Relaxed structures from a DFT study of these cases:
- HfCl4 adsorbed on a full inhibitor layer of isopropanol (bound by iPrOH → C3H7O* + ½ H2; 3.8 per nm²) on bare Ru(0001)
- the reaction HfCl4 → HfCl3* + Cl* at a full inhibitor layer of isopropanol (bound by iPrOH → C3H7O* + ½ H2; 3.8 per nm²) on bare Ru(0001)
- the reaction [C3H7O]* + HfCl4 → Cl* + [C3H7O]HfCl3 at a full inhibitor layer of isopropanol (bound by iPrOH → C3H7O* + ½ H2; 3.8 per nm²) on bare Ru(0001)
- HfCl4 adsorbed on a full inhibitor layer of isopropanol (bound by iPrOH → C3H7O* + ½ H2; 3.8 per nm²), less one molecule per cell, on bare Ru(0001)
- the reaction [C3H7O]* + HfCl4 → Cl* + [C3H7O]HfCl3* at a full inhibitor layer of isopropanol (bound by iPrOH → C3H7O* + ½ H2; 3.8 per nm²), less one molecule per cell, on bare Ru(0001)
- the reaction HfCl4 → HfCl3* + Cl* at a full inhibitor layer of isopropanol (bound by iPrOH → C3H7O* + ½ H2; 3.8 per nm²), less one molecule per cell, on bare Ru(0001)

They can include metastable forms and reference structures, such as a clean host or a free molecule. Learned potentials proposed many of the starting structures, and made any amorphous part.

A slab (C15H35O5Ru100), relaxed in r2SCAN+rVV10 with the first 50 atoms held:
155
Lattice="13.485 0 0 -6.7425 11.6784 0 0 0 25" pbc="T T F"
Ru 0 1.557 6
Ru 2.697 1.557 6
Ru 5.394 1.557 6
Ru 8.091 1.557 6
Ru 10.788 1.557 6
Ru -1.349 3.893 6
Ru 1.348 3.893 6
Ru 4.045 3.893 6
Ru 6.742 3.893 6
Ru 9.439 3.893 6
Ru -2.697 6.229 6
Ru 0 6.229 6
Ru 2.697 6.229 6
Ru 5.394 6.229 6
Ru 8.091 6.229 6
Ru -4.046 8.564 6
Ru -1.349 8.564 6
Ru 1.348 8.564 6
Ru 4.045 8.564 6
Ru 6.742 8.564 6
Ru -5.394 10.9 6
Ru -2.697 10.9 6
Ru 0 10.9 6
Ru 2.697 10.9 6
Ru 5.394 10.9 6
Ru 1.348 0.779 8.126
Ru 4.045 0.779 8.126
Ru 6.742 0.779 8.126
Ru 9.439 0.779 8.126
Ru 12.136 0.779 8.126
Ru 0 3.114 8.126
Ru 2.697 3.114 8.126
Ru 5.394 3.114 8.126
Ru 8.091 3.114 8.126
Ru 10.788 3.114 8.126
Ru -1.349 5.45 8.126
Ru 1.348 5.45 8.126
Ru 4.045 5.45 8.126
Ru 6.742 5.45 8.126
Ru 9.439 5.45 8.126
Ru -2.697 7.786 8.126
Ru 0 7.786 8.126
Ru 2.697 7.786 8.126
Ru 5.394 7.786 8.126
Ru 8.091 7.786 8.126
Ru -4.046 10.121 8.126
Ru -1.349 10.121 8.126
Ru 1.348 10.121 8.126
Ru 4.045 10.121 8.126
Ru 6.742 10.121 8.126
Ru 10.792 1.561 10.238
Ru -1.339 3.902 10.248
Ru 1.348 3.893 10.24
Ru 4.05 3.88 10.247
Ru 9.442 3.898 10.237
Ru 4.049 8.558 10.218
Ru -5.387 10.901 10.214
Ru -0.003 10.899 10.219
Ru 0.012 1.566 10.259
Ru 2.687 1.556 10.265
Ru 5.402 1.567 10.26
Ru 8.082 1.557 10.254
Ru 6.741 3.898 10.267
Ru -2.697 6.224 10.261
Ru -0.005 6.23 10.257
Ru 2.689 6.241 10.252
Ru 5.408 6.229 10.277
Ru 8.095 6.22 10.256
Ru -4.041 8.567 10.258
Ru -1.351 8.563 10.256
Ru 1.351 8.556 10.271
Ru 6.739 8.556 10.258
Ru -2.7 10.882 10.274
Ru 2.704 10.898 10.286
Ru 5.381 10.895 10.254
Ru 1.343 0.772 12.333
Ru 4.044 0.826 12.28
Ru 6.714 0.757 12.322
Ru 9.485 0.818 12.313
Ru 12.131 0.783 12.284
Ru -0.033 3.1 12.295
Ru 2.702 3.127 12.323
Ru 5.438 3.099 12.304
Ru 8.105 3.111 12.328
Ru 10.781 3.111 12.312
Ru 4.034 5.394 12.304
Ru -1.357 5.451 12.3
Ru 1.363 5.45 12.333
Ru 6.751 5.463 12.313
Ru 9.446 5.491 12.308
Ru 0.005 7.728 12.299
Ru 8.094 7.731 12.298
Ru -2.693 7.789 12.305
Ru 2.706 7.811 12.326
Ru 5.415 7.786 12.33
Ru -4.055 10.112 12.341
Ru -1.344 10.112 12.32
Ru 1.305 10.137 12.307
Ru 4.059 10.112 12.331
Ru 6.78 10.145 12.282
O 4.098 8.573 13.822
O -5.497 10.889 13.848
O -0.052 10.893 13.842
O 9.541 2.377 13.865
O 2.681 4.646 13.862
H 5.641 11.443 14.904
H 4.662 0.28 15.117
H 1.237 2.865 15.183
H 9.906 4.663 15.156
H -1.79 9.387 15.229
H 6.073 1.314 15.339
H 10.986 2.445 15.304
C 9.89 2.512 15.257
H 3.769 2.678 15.306
H 0.465 4.455 15.31
C 2.623 4.49 15.288
C 4.169 8.621 15.265
H -0.159 8.724 15.342
C -5.808 10.816 15.254
C -0.241 10.879 15.273
H -0.004 1.071 15.375
H 4.753 4.144 15.399
H 4.547 6.513 15.409
H 6.006 7.498 15.354
H 2.216 9.491 15.357
H 7.424 9.764 15.446
H 2.228 7.733 15.519
H 4.679 9.56 15.511
C 13.228 0.023 15.554
C 5.616 0.369 15.644
H 9.582 0.413 15.574
H 8.35 3.962 15.636
C 3.822 3.682 15.739
C 1.304 3.847 15.661
C 9.435 3.87 15.745
H 2.669 5.502 15.709
C -0.806 9.536 15.684
H 0.754 11.012 15.711
H 2.445 0.555 15.806
C 4.99 7.449 15.754
C 2.755 8.651 15.798
H -3.748 10.546 15.795
H 8.19 1.435 15.997
C 9.278 1.362 16.025
C -4.58 11.204 16.044
H 6.174 11.587 16.596
H 5.424 0.391 16.72
H 1.228 3.722 16.744
H 3.844 3.599 16.829
H 9.701 4.011 16.794
H 5.035 7.44 16.846
H -0.9 9.479 16.771
H 2.748 8.753 16.886
H 9.603 1.379 17.068
H -4.775 11.135 17.117

A slab (C15Cl4H35HfO5Ru100), relaxed in r2SCAN+rVV10 with the first 50 atoms held:
160
Lattice="13.485 0 0 -6.7425 11.6784 0 0 0 25" pbc="T T F"
Ru 0 1.557 6
Ru 2.697 1.557 6
Ru 5.394 1.557 6
Ru 8.091 1.557 6
Ru 10.788 1.557 6
Ru -1.349 3.893 6
Ru 1.348 3.893 6
Ru 4.045 3.893 6
Ru 6.742 3.893 6
Ru 9.439 3.893 6
Ru -2.697 6.229 6
Ru 0 6.229 6
Ru 2.697 6.229 6
Ru 5.394 6.229 6
Ru 8.091 6.229 6
Ru -4.046 8.564 6
Ru -1.349 8.564 6
Ru 1.348 8.564 6
Ru 4.045 8.564 6
Ru 6.742 8.564 6
Ru -5.394 10.9 6
Ru -2.697 10.9 6
Ru 0 10.9 6
Ru 2.697 10.9 6
Ru 5.394 10.9 6
Ru 1.348 0.779 8.126
Ru 4.045 0.779 8.126
Ru 6.742 0.779 8.126
Ru 9.439 0.779 8.126
Ru 12.136 0.779 8.126
Ru 0 3.114 8.126
Ru 2.697 3.114 8.126
Ru 5.394 3.114 8.126
Ru 8.091 3.114 8.126
Ru 10.788 3.114 8.126
Ru -1.349 5.45 8.126
Ru 1.348 5.45 8.126
Ru 4.045 5.45 8.126
Ru 6.742 5.45 8.126
Ru 9.439 5.45 8.126
Ru -2.697 7.786 8.126
Ru 0 7.786 8.126
Ru 2.697 7.786 8.126
Ru 5.394 7.786 8.126
Ru 8.091 7.786 8.126
Ru -4.046 10.121 8.126
Ru -1.349 10.121 8.126
Ru 1.348 10.121 8.126
Ru 4.045 10.121 8.126
Ru 6.742 10.121 8.126
Ru 10.789 1.559 10.249
Ru 1.354 3.896 10.234
Ru 6.742 3.9 10.231
Ru 9.449 3.883 10.247
Ru -2.685 6.229 10.241
Ru 8.079 6.237 10.209
Ru 4.054 8.554 10.219
Ru -5.392 10.908 10.222
Ru -0.005 10.899 10.221
Ru 0.004 1.566 10.251
Ru 2.693 1.561 10.251
Ru 5.396 1.558 10.254
Ru 8.09 1.556 10.258
Ru -1.355 3.898 10.28
Ru 4.04 3.874 10.257
Ru 0.011 6.231 10.253
Ru 2.684 6.242 10.273
Ru 5.406 6.237 10.266
Ru -4.042 8.567 10.261
Ru -1.343 8.566 10.268
Ru 1.357 8.559 10.284
Ru 6.739 8.561 10.281
Ru -2.697 10.888 10.267
Ru 2.704 10.899 10.268
Ru 5.386 10.9 10.265
Ru 9.423 5.429 12.237
Ru 6.737 0.737 12.305
Ru 1.335 0.761 12.316
Ru 4.036 0.829 12.275
Ru 9.481 0.763 12.29
Ru 12.099 0.779 12.29
Ru 0.002 3.083 12.276
Ru 2.675 3.137 12.334
Ru 5.408 3.103 12.31
Ru 8.065 3.118 12.311
Ru 1.392 5.417 12.336
Ru 4.057 5.449 12.264
Ru 6.758 5.449 12.323
Ru -1.317 5.461 12.345
Ru 0.045 7.747 12.295
Ru -2.726 7.813 12.32
Ru 2.712 7.811 12.338
Ru 5.4 7.802 12.323
Ru 8.114 7.761 12.315
Ru -1.326 10.131 12.314
Ru 1.313 10.146 12.309
Ru 4.05 10.115 12.331
Ru -4.058 10.154 12.303
Ru 6.788 10.167 12.3
Ru 10.791 3.089 12.381
O 4.173 8.612 13.841
O -0.017 10.893 13.84
O -5.517 10.995 13.886
O 1.968 4.206 14.029
Cl 6.658 3.859 14.261
H 3.701 5.267 14.475
O 10.709 3.18 14.579
Cl -3.815 7.714 14.56
Hf 10.187 5.099 14.652
H 11.648 1.389 14.806
Cl -0.981 5.806 14.81
H 9.226 1.009 14.889
C 2.884 4.706 15.006
H 1.248 1.719 15.06
H 3.924 2.823 15.091
H 6.131 7.414 15.195
C 4.522 8.851 15.229
H 5.212 9.703 15.206
H 6.495 11.446 15.222
H -2.139 11.563 15.241
H 1.753 6.507 15.341
H 0.312 8.745 15.267
H -1.414 9.133 15.345
C -0.124 10.852 15.28
C -5.902 11.285 15.251
H 5.819 1.173 15.383
C 11.025 2.063 15.422
H 2.77 10.056 15.447
C 5.556 0.163 15.705
H 2.607 0.753 15.653
C 1.523 0.875 15.7
H 7.495 9.183 15.733
C -0.422 9.43 15.698
H 0.854 11.166 15.663
C 9.743 1.356 15.796
C 3.524 3.572 15.778
H 4.587 6.764 15.754
C 5.236 7.638 15.783
C 2.148 5.665 15.915
H 2.576 8.394 16.03
C 3.265 9.236 15.972
C -5.572 10.105 16.135
H -4.49 9.981 16.215
H 9.075 2.035 16.331
H -0.752 3.059 16.277
H 9.956 0.488 16.424
H 2.786 3.101 16.43
H 4.343 3.953 16.392
H 1.311 5.142 16.381
C 11.832 2.542 16.612
Cl 8.838 5.049 16.626
H 1.246 1.109 16.731
H 2.804 6.039 16.704
H 5.434 0.157 16.79
H 5.536 7.816 16.819
H -0.392 9.334 16.786
H 3.505 9.56 16.988
H 7.508 10.267 17.137
H 12.128 1.69 17.228
H 11.237 3.222 17.228

A slab (C12ClH28O4Ru100), relaxed in r2SCAN+rVV10 with the first 50 atoms held:
145
Lattice="13.485 0 0 -6.7425 11.6784 0 0 0 25" pbc="T T F"
Ru 0 1.557 6
Ru 2.697 1.557 6
Ru 5.394 1.557 6
Ru 8.091 1.557 6
Ru 10.788 1.557 6
Ru -1.349 3.893 6
Ru 1.348 3.893 6
Ru 4.045 3.893 6
Ru 6.742 3.893 6
Ru 9.439 3.893 6
Ru -2.697 6.229 6
Ru 0 6.229 6
Ru 2.697 6.229 6
Ru 5.394 6.229 6
Ru 8.091 6.229 6
Ru -4.046 8.564 6
Ru -1.349 8.564 6
Ru 1.348 8.564 6
Ru 4.045 8.564 6
Ru 6.742 8.564 6
Ru -5.394 10.9 6
Ru -2.697 10.9 6
Ru 0 10.9 6
Ru 2.697 10.9 6
Ru 5.394 10.9 6
Ru 1.348 0.779 8.126
Ru 4.045 0.779 8.126
Ru 6.742 0.779 8.126
Ru 9.439 0.779 8.126
Ru 12.136 0.779 8.126
Ru 0 3.114 8.126
Ru 2.697 3.114 8.126
Ru 5.394 3.114 8.126
Ru 8.091 3.114 8.126
Ru 10.788 3.114 8.126
Ru -1.349 5.45 8.126
Ru 1.348 5.45 8.126
Ru 4.045 5.45 8.126
Ru 6.742 5.45 8.126
Ru 9.439 5.45 8.126
Ru -2.697 7.786 8.126
Ru 0 7.786 8.126
Ru 2.697 7.786 8.126
Ru 5.394 7.786 8.126
Ru 8.091 7.786 8.126
Ru -4.046 10.121 8.126
Ru -1.349 10.121 8.126
Ru 1.348 10.121 8.126
Ru 4.045 10.121 8.126
Ru 6.742 10.121 8.126
Ru 10.787 1.561 10.244
Ru 1.353 3.9 10.234
Ru 6.744 3.9 10.233
Ru -0.001 6.231 10.248
Ru 4.048 8.554 10.217
Ru -5.39 10.903 10.215
Ru -0.004 10.899 10.218
Ru 0.006 1.565 10.259
Ru 2.691 1.561 10.256
Ru 5.399 1.564 10.26
Ru 8.093 1.562 10.264
Ru -1.348 3.897 10.259
Ru 4.043 3.874 10.262
Ru 9.442 3.891 10.257
Ru -2.696 6.229 10.259
Ru 2.678 6.242 10.274
Ru 5.413 6.236 10.272
Ru 8.094 6.228 10.253
Ru -4.04 8.567 10.261
Ru -1.349 8.565 10.26
Ru 1.357 8.558 10.272
Ru 6.742 8.562 10.255
Ru -2.698 10.884 10.274
Ru 2.702 10.901 10.263
Ru 5.384 10.898 10.259
Ru 6.74 0.739 12.305
Ru 1.341 0.762 12.311
Ru 4.038 0.836 12.278
Ru 9.495 0.791 12.294
Ru 12.087 0.801 12.294
Ru -0.027 3.101 12.286
Ru 2.679 3.137 12.34
Ru 5.41 3.104 12.325
Ru 8.094 3.113 12.32
Ru 10.799 3.108 12.307
Ru 1.354 5.418 12.35
Ru -1.377 5.455 12.299
Ru 4.049 5.452 12.266
Ru 6.76 5.469 12.335
Ru 9.491 5.473 12.3
Ru 0.015 7.722 12.295
Ru 8.102 7.739 12.293
Ru -2.694 7.793 12.305
Ru 2.706 7.807 12.336
Ru 5.419 7.804 12.323
Ru -4.044 10.119 12.334
Ru -1.344 10.112 12.329
Ru 1.312 10.14 12.303
Ru 4.049 10.111 12.321
Ru 6.787 10.15 12.293
O 4.176 8.61 13.838
O -5.434 10.919 13.824
O -0.009 10.892 13.824
O 1.907 4.199 14.005
Cl 6.733 3.911 14.264
H 3.552 5.341 14.547
C 2.729 4.757 15.032
H 3.873 2.946 15.204
H 1.508 6.519 15.225
H 5.967 7.256 15.231
C 4.539 8.868 15.216
H 5.31 9.646 15.163
H 1.198 1.425 15.31
H 0.372 8.764 15.26
C -0.053 10.874 15.267
C -5.606 10.957 15.26
H -2.065 11.573 15.297
H 5.884 1.194 15.375
H 8.087 8.818 15.393
H -1.343 9.161 15.413
H 2.945 10.281 15.411
H 6.795 10.948 15.427
H 2.766 0.65 15.56
H -3.897 9.717 15.649
H 0.941 11.196 15.598
C 5.643 0.187 15.721
C -0.336 9.458 15.719
C 1.701 0.578 15.783
C 5.129 7.62 15.833
C -4.973 9.717 15.847
C 3.358 3.655 15.857
C 1.868 5.698 15.851
H 4.382 6.83 15.897
C 3.327 9.403 15.938
H 2.543 8.645 15.976
H 1.001 5.148 16.226
H 2.591 3.124 16.423
H 4.085 4.075 16.556
H 2.419 6.105 16.702
H 5.561 0.193 16.81
H 5.491 7.838 16.841
H -0.255 9.377 16.806
H 1.564 0.644 16.865
H -5.133 9.675 16.927
H 3.586 9.692 16.959

A molecule (C3Cl3H7HfO), relaxed in r2SCAN+rVV10:
15
C3Cl3H7HfO
C -0.367 -1.673 0.585
C 0.488 -0.711 -0.215
C 1.714 -0.236 0.539
O -0.302 0.421 -0.568
H 0.204 -2.571 0.825
H -0.687 -1.205 1.518
H -1.252 -1.965 0.02
H 0.791 -1.179 -1.158
H 2.284 0.476 -0.059
H 1.418 0.25 1.471
H 2.358 -1.082 0.778
Hf -1.353 1.927 -0.853
Cl -1.498 2.3 -3.144
Cl -3.458 1.521 0.047
Cl -0.339 3.726 0.215
